Relaxed structures: HfGe2 on GaAs(001)

The contact is strained to fit the semiconductor's face, in one or more orientations, and the learned potential PET-MAD chose the terminations. DFT then relaxed each cell, with the semiconductor's middle held.

A periodic cell with two interfaces (As38Ga32Ge30Hf20), relaxed in r2SCAN:
120
Lattice="8.0194 0 0 0 8.0194 0 3.2053 1.627 38.0546" pbc="T T T"
As 0 2.005 0
As 4.01 2.005 0
As 0 6.015 0
As 4.01 6.015 0
Ga 2.005 2.005 1.418
Ga 6.015 2.005 1.418
Ga 2.005 6.015 1.418
Ga 6.015 6.015 1.418
As 2.005 4.01 2.835
As 6.015 4.01 2.835
As 2.005 8.019 2.835
As 6.015 8.019 2.835
Ga 4.01 4.01 4.253
Ga 8.019 4.01 4.253
Ga 4.01 8.019 4.253
Ga 8.019 8.019 4.253
As 8.018 6.015 5.617
As 4.008 2.005 5.675
As 8.018 2.005 5.704
As 4.009 6.015 5.703
Ga 5.994 1.911 7.126
Ga 2.023 2.102 7.127
Ga 6.078 5.929 7.073
Ga 1.94 6.103 7.072
As 5.851 3.929 8.517
As 1.824 4.146 8.531
As 6.192 7.887 8.531
As 2.164 8.102 8.516
Ga 3.849 4.718 9.822
Ga 4.167 7.316 9.823
Ga 7.783 3.983 9.995
Ga 8.252 8.052 9.996
As 8.018 2.007 11.645
As 3.263 3.607 11.925
As 6.51 5.198 11.916
As 1.509 6.835 11.917
As 4.755 8.429 11.925
Hf 2.39 1.218 12.923
Hf 5.628 2.797 12.923
Hf 4.01 6.018 12.877
Hf 8.85 4.436 12.953
Hf 7.189 7.598 12.953
Ge 6.411 1.205 15.115
Ge 4.011 2.008 15.11
Ge 1.609 2.811 15.115
Ge 7.228 3.602 15.107
Ge 4.818 4.411 15.107
Ge 2.416 5.223 15.104
Ge 8.02 6.017 15.126
Ge 5.604 6.812 15.105
Ge 3.203 7.623 15.107
Ge 8.812 8.433 15.109
Hf 8.019 2.008 17.313
Hf 3.213 3.612 17.307
Hf 6.413 5.215 17.305
Hf 1.609 6.823 17.305
Hf 4.806 8.423 17.309
Ge 2.406 1.21 18.16
Ge 5.613 2.807 18.159
Ge 8.825 4.415 18.157
Ge 4.011 6.018 18.164
Ge 7.216 7.621 18.162
Ge 4.009 2.007 19.896
Ge 7.219 3.61 19.889
Ge 2.409 5.213 19.896
Ge 5.616 6.818 19.899
Ge 8.822 8.424 19.896
Hf 4.816 4.409 20.749
Hf 8.023 6.013 20.749
Hf 3.208 7.621 20.744
Hf 6.416 1.21 20.751
Hf 9.623 2.812 20.75
Ge 2.406 1.21 22.944
Ge 8.015 2.017 22.949
Ge 3.209 3.612 22.942
Ge 6.423 5.204 22.947
Ge 4.011 6.012 22.941
Ge 9.634 6.829 22.945
Ge 7.219 7.621 22.933
Ge 4.803 8.413 22.943
Ge 5.612 2.802 22.952
Ge 8.824 4.418 22.951
Hf 4 1.992 25.13
Hf 2.418 5.231 25.13
Hf 5.636 6.791 25.098
Hf 8.805 8.45 25.104
Hf 7.22 3.611 25.18
As 9.632 2.864 26.131
As 4.807 4.361 26.125
As 8.037 6.112 26.139
As 6.398 9.127 26.141
As 3.21 7.623 26.402
Ga 9.249 7.401 28.056
Ga 5.178 7.878 28.064
Ga 8.517 3.466 28.229
Ga 5.917 3.786 28.231
As 9.085 1.443 29.524
As 5.127 1.789 29.542
As 9.301 5.471 29.537
As 5.346 5.814 29.52
Ga 3.107 1.645 30.93
Ga 3.302 5.616 30.926
Ga 7.128 1.561 30.983
Ga 7.303 5.699 30.982
As 3.205 3.632 32.379
As 7.215 3.631 32.352
As 3.205 7.64 32.35
As 7.215 7.64 32.438
Ga 5.21 3.632 33.802
Ga 9.22 3.632 33.802
Ga 5.21 7.642 33.802
Ga 9.22 7.642 33.802
As 5.21 1.627 35.219
As 9.22 1.627 35.219
As 5.21 5.637 35.219
As 9.22 5.637 35.219
Ga 3.205 1.627 36.637
Ga 7.215 1.627 36.637
Ga 3.205 5.637 36.637
Ga 7.215 5.637 36.637

A periodic cell with two interfaces (As36Ga32Ge40Hf24), relaxed in r2SCAN:
132
Lattice="8.0194 0 0 0 8.0194 0 -0.0006 2.0183 43.6611" pbc="T T T"
As 0 2.005 0
As 4.01 2.005 0
As 0 6.015 0
As 4.01 6.015 0
Ga 2.005 2.005 1.418
Ga 6.015 2.005 1.418
Ga 2.005 6.015 1.418
Ga 6.015 6.015 1.418
As 2.005 4.01 2.835
As 6.015 4.01 2.835
As 2.005 8.019 2.835
As 6.015 8.019 2.835
Ga 0 4.01 4.253
Ga 4.01 4.01 4.253
Ga 0 8.019 4.253
Ga 4.01 8.019 4.253
As 4.008 2.005 5.676
As 8.018 2.005 5.676
As 4.008 6.015 5.676
As 8.018 6.015 5.676
Ga 2.003 2.006 7.097
Ga 6.013 2.006 7.097
Ga 2.003 6.015 7.097
Ga 6.013 6.015 7.097
As 2.003 4.011 8.521
As 6.012 4.011 8.521
As 2.003 8.02 8.52
As 6.012 8.02 8.52
Ga 4.007 4.011 9.942
Ga 8.017 4.011 9.942
Ga 4.007 8.021 9.942
Ga 8.017 8.021 9.942
As 4.006 2.006 11.382
As 8.016 2.006 11.382
As 4.006 6.016 11.382
As 8.016 6.016 11.382
Hf 2.001 2.007 13.288
Hf 6.011 2.007 13.288
Hf 2.001 6.017 13.288
Hf 6.011 6.017 13.287
Ge 4.005 4.012 13.726
Ge 8.015 4.012 13.726
Ge 4.005 8.021 13.726
Ge 8.015 8.021 13.726
Ge 2 4.012 15.608
Ge 6.01 4.012 15.608
Ge 2 8.022 15.608
Ge 6.01 8.022 15.608
Hf 4.005 2.007 16.074
Hf 8.015 2.007 16.074
Hf 4.005 6.017 16.074
Hf 8.015 6.017 16.074
Ge 2 2.008 18.22
Ge 6.01 2.008 18.22
Ge 4.005 4.012 18.225
Ge 8.015 4.012 18.225
Ge 2 6.018 18.22
Ge 6.01 6.018 18.22
Ge 4.005 8.022 18.225
Ge 8.015 8.022 18.225
Hf 2 4.013 20.337
Hf 6.01 4.013 20.337
Hf 2 8.023 20.337
Hf 6.01 8.023 20.337
Ge 4.005 2.009 20.883
Ge 8.015 2.009 20.883
Ge 4.005 6.018 20.883
Ge 8.015 6.018 20.883
Ge 2.001 2.008 22.68
Ge 6.01 2.008 22.68
Ge 2.001 6.017 22.68
Ge 6.01 6.018 22.68
Hf 4.005 4.013 23.217
Hf 8.015 4.013 23.217
Hf 4.005 8.023 23.217
Hf 8.015 8.023 23.217
Ge 4.005 2.008 25.342
Ge 8.015 2.008 25.342
Ge 2 4.012 25.33
Ge 6.01 4.012 25.33
Ge 4.005 6.018 25.342
Ge 8.015 6.018 25.342
Ge 2 8.022 25.33
Ge 6.01 8.022 25.33
Hf 2 2.007 27.417
Hf 6.01 2.009 27.417
Hf 2 6.018 27.417
Hf 6.01 6.016 27.417
Ge 4.003 4.012 28.079
Ge 8.017 4.012 28.079
Ge 4.007 8.022 28.079
Ge 8.013 8.022 28.079
Ge 1.999 4.019 29.896
Ge 6.009 4.019 29.888
Ge 1.999 8.028 29.889
Ge 6.009 8.028 29.897
Hf 4.004 2.014 30.363
Hf 8.014 2.014 30.363
Hf 4.004 6.024 30.363
Hf 8.014 6.024 30.363
As 4.007 4.019 32.293
As 8.015 4.019 32.293
As 4.006 8.029 32.293
As 8.016 8.029 32.293
Ga 2.001 4.021 33.729
Ga 6.011 4.021 33.73
Ga 2.001 8.031 33.73
Ga 6.011 8.031 33.73
As 2.003 2.017 35.153
As 6.013 2.017 35.153
As 2.003 6.026 35.153
As 6.013 6.026 35.153
Ga 4.008 2.017 36.57
Ga 8.018 2.017 36.57
Ga 4.008 6.027 36.57
Ga 8.018 6.027 36.57
As -0.001 4.022 37.99
As 4.009 4.022 37.99
As -0.001 8.032 37.99
As 4.009 8.032 37.99
Ga 2.004 4.023 39.408
Ga 6.014 4.023 39.408
Ga 2.004 8.033 39.408
Ga 6.014 8.033 39.408
As 2.004 2.018 40.826
As 6.014 2.018 40.826
As 2.004 6.028 40.826
As 6.014 6.028 40.826
Ga -0.001 2.018 42.244
Ga 4.009 2.018 42.244
Ga -0.001 6.028 42.244
Ga 4.009 6.028 42.244
